Relaxed surfaces of NiP (Pbca)

Miller indices refer to the conventional cell with roughly a = 6.0 Å, b = 4.9 Å, c = 6.9 Å. A slab's termination, or an adsorbate's site, needn't be the most stable one. Unless it was free, the lattice is the bulk crystal's, which may come from another functional.

A (001) slab (16 Ni and 16 P atoms), relaxed in RPBE:
32
Lattice="4.9316 0 0 0 6.0935 0 0 0 26.0039" pbc="T T F"
P 1.617 0.247 6.955
P 4.082 2.8 6.955
Ni 2.406 4.258 7.347
Ni 4.872 4.883 7.347
Ni 0.089 1.158 8.402
Ni 2.555 1.889 8.402
P 0.821 3.305 8.599
P 3.287 5.836 8.599
P 0.848 0.339 10.454
P 3.314 2.708 10.454
Ni 0.083 4.215 10.579
Ni 2.549 4.926 10.579
Ni 2.385 1.178 11.95
Ni 4.85 1.869 11.95
P 1.614 3.384 12.059
P 4.08 5.757 12.059
P 1.614 0.337 13.945
P 4.08 2.71 13.945
Ni 2.385 4.225 14.054
Ni 4.85 4.915 14.054
Ni 0.083 1.168 15.425
Ni 2.549 1.879 15.425
P 0.848 3.386 15.55
P 3.314 5.754 15.55
P 0.821 0.258 17.405
P 3.287 2.789 17.405
Ni 0.089 4.205 17.602
Ni 2.555 4.935 17.602
Ni 2.406 1.211 18.657
Ni 4.872 1.836 18.657
P 1.617 3.294 19.049
P 4.082 5.846 19.049

A (001) slab with CO2H added as an adsorbate (1 C, 1 H, 32 Ni, 2 O and 32 P atoms), relaxed in RPBE with the first 32 atoms held:
68
Lattice="4.9316 6.0935 0 -4.9316 6.0935 0 0 0 26.0039" pbc="T T F"
P -0.849 2.8 5.705
P -3.315 6.341 5.705
P 1.617 6.341 5.705
P -0.849 8.893 5.705
Ni -2.526 4.258 6.097
Ni 2.406 4.258 6.097
Ni -0.06 4.883 6.097
Ni -0.06 10.976 6.097
Ni 0.089 1.158 7.152
Ni 0.089 7.252 7.152
Ni -2.377 7.982 7.152
Ni 2.555 7.982 7.152
P 0.821 3.305 7.349
P -1.645 5.836 7.349
P 3.287 5.836 7.349
P 0.821 9.398 7.349
P -1.618 2.708 9.204
P -4.083 6.433 9.204
P 0.848 6.433 9.204
P -1.618 8.801 9.204
Ni 0.083 4.215 9.329
Ni -2.383 4.926 9.329
Ni 2.549 4.926 9.329
Ni 0.083 10.308 9.329
Ni -0.081 1.869 10.7
Ni -2.547 7.272 10.7
Ni 2.385 7.272 10.7
Ni -0.081 7.962 10.7
P 1.614 3.384 10.809
P -0.852 5.757 10.809
P 4.08 5.757 10.809
P 1.614 9.477 10.809
P -0.841 2.713 12.698
P -3.309 6.431 12.705
P 1.621 6.418 12.692
P -0.854 8.796 12.704
Ni -2.545 4.223 12.798
Ni 2.388 4.216 12.808
Ni -0.078 4.911 12.803
Ni -0.079 11.003 12.804
Ni 0.088 1.164 14.183
Ni 0.089 7.255 14.175
Ni -2.377 7.972 14.211
Ni 2.552 7.971 14.16
P 0.851 3.395 14.312
P -1.611 5.75 14.293
P 3.311 5.754 14.294
P 0.853 9.472 14.293
P -1.641 2.786 16.134
P -4.077 6.323 16.132
P -1.521 8.871 16.147
P 0.845 6.345 16.159
Ni 0.101 4.204 16.378
Ni -2.338 4.929 16.352
Ni 2.588 4.9 16.358
Ni 0.155 10.286 16.376
Ni -0.046 1.808 17.375
Ni -2.487 7.309 17.351
Ni 2.442 7.288 17.398
Ni -0.007 7.92 17.455
P 1.606 3.27 17.747
P -0.831 5.844 17.814
P 4.121 5.834 17.789
P 1.678 9.372 17.829
C 1.985 3.684 19.606
H 0.468 4.885 19.58
O 1.158 4.555 20.212
O -2.016 9.247 20.163

A (001) slab with CO2H added as an adsorbate (1 C, 1 H, 32 Ni, 2 O and 32 P atoms), relaxed in RPBE with the first 32 atoms held:
68
Lattice="4.9316 6.0935 0 -4.9316 6.0935 0 0 0 26.0039" pbc="T T F"
P -0.849 2.8 5.705
P -3.315 6.341 5.705
P 1.617 6.341 5.705
P -0.849 8.893 5.705
Ni -2.526 4.258 6.097
Ni 2.406 4.258 6.097
Ni -0.06 4.883 6.097
Ni -0.06 10.976 6.097
Ni 0.089 1.158 7.152
Ni 0.089 7.252 7.152
Ni -2.377 7.982 7.152
Ni 2.555 7.982 7.152
P 0.821 3.305 7.349
P -1.645 5.836 7.349
P 3.287 5.836 7.349
P 0.821 9.398 7.349
P -1.618 2.708 9.204
P -4.083 6.433 9.204
P 0.848 6.433 9.204
P -1.618 8.801 9.204
Ni 0.083 4.215 9.329
Ni -2.383 4.926 9.329
Ni 2.549 4.926 9.329
Ni 0.083 10.308 9.329
Ni -0.081 1.869 10.7
Ni -2.547 7.272 10.7
Ni 2.385 7.272 10.7
Ni -0.081 7.962 10.7
P 1.614 3.384 10.809
P -0.852 5.757 10.809
P 4.08 5.757 10.809
P 1.614 9.477 10.809
P -0.844 2.71 12.702
P -3.313 6.431 12.7
P 1.611 6.424 12.688
P -0.853 8.808 12.699
Ni -2.549 4.22 12.81
Ni 2.384 4.228 12.809
Ni -0.087 4.92 12.813
Ni -0.077 11.012 12.796
Ni 0.09 1.166 14.195
Ni 0.081 7.258 14.176
Ni -2.389 7.978 14.173
Ni 2.549 7.953 14.178
P 0.845 3.386 14.301
P 3.332 5.739 14.298
P -1.635 5.752 14.307
P 0.845 9.471 14.29
P -1.615 2.782 16.144
P 0.992 6.374 16.057
P -4.073 6.347 16.171
P -1.687 8.82 16.21
Ni 2.608 4.915 16.342
Ni 0.097 10.265 16.346
Ni 0.118 4.246 16.378
Ni -2.377 4.918 16.361
Ni -0.018 7.86 17.344
Ni -0.029 1.85 17.386
Ni 2.459 7.295 17.431
Ni -2.521 7.274 17.607
P -0.842 5.814 17.695
P 1.636 3.328 17.837
P 4.128 5.835 17.797
P 1.619 9.356 17.787
O -0.804 5.357 19.419
O -2.578 6.743 19.812
C -1.731 5.93 20.185
H -1.663 5.588 21.233

A (001) slab with CO2H added as an adsorbate (1 C, 1 H, 32 Ni, 2 O and 32 P atoms), relaxed in RPBE with the first 32 atoms held:
68
Lattice="4.9316 6.0935 0 -4.9316 6.0935 0 0 0 26.0039" pbc="T T F"
P -0.849 2.8 5.705
P -3.315 6.341 5.705
P 1.617 6.341 5.705
P -0.849 8.893 5.705
Ni -2.526 4.258 6.097
Ni 2.406 4.258 6.097
Ni -0.06 4.883 6.097
Ni -0.06 10.976 6.097
Ni 0.089 1.158 7.152
Ni 0.089 7.252 7.152
Ni -2.377 7.982 7.152
Ni 2.555 7.982 7.152
P 0.821 3.305 7.349
P -1.645 5.836 7.349
P 3.287 5.836 7.349
P 0.821 9.398 7.349
P -1.618 2.708 9.204
P -4.083 6.433 9.204
P 0.848 6.433 9.204
P -1.618 8.801 9.204
Ni 0.083 4.215 9.329
Ni -2.383 4.926 9.329
Ni 2.549 4.926 9.329
Ni 0.083 10.308 9.329
Ni -0.081 1.869 10.7
Ni -2.547 7.272 10.7
Ni 2.385 7.272 10.7
Ni -0.081 7.962 10.7
P 1.614 3.384 10.809
P -0.852 5.757 10.809
P 4.08 5.757 10.809
P 1.614 9.477 10.809
P -0.864 2.714 12.682
P -3.333 6.435 12.689
P 1.601 6.432 12.688
P -0.863 8.806 12.69
Ni -2.566 4.229 12.826
Ni 2.381 4.224 12.798
Ni -0.095 4.927 12.821
Ni -0.093 11.016 12.817
Ni 0.076 1.171 14.179
Ni 0.066 7.278 14.165
Ni -2.38 7.963 14.189
Ni 2.522 7.977 14.152
P 0.859 3.366 14.26
P -1.623 5.766 14.309
P 3.293 5.766 14.296
P 0.811 9.48 14.321
P -1.69 2.785 16.11
Ni 0.039 4.24 16.191
P -4.085 6.394 16.165
P 0.75 6.464 16.204
P -1.669 8.814 16.245
Ni -2.407 4.958 16.321
Ni 2.511 4.966 16.324
Ni 0.057 10.291 16.382
Ni -0.108 1.878 17.366
Ni 2.388 7.326 17.429
Ni -2.597 7.289 17.644
P 1.526 3.375 17.694
P 4.056 5.87 17.738
Ni -0.113 7.935 17.696
P -0.856 5.771 17.761
P 1.632 9.415 17.778
O -2.539 7.277 19.727
O -0.515 8.337 19.687
C -1.541 7.854 20.26
H -1.567 7.947 21.365
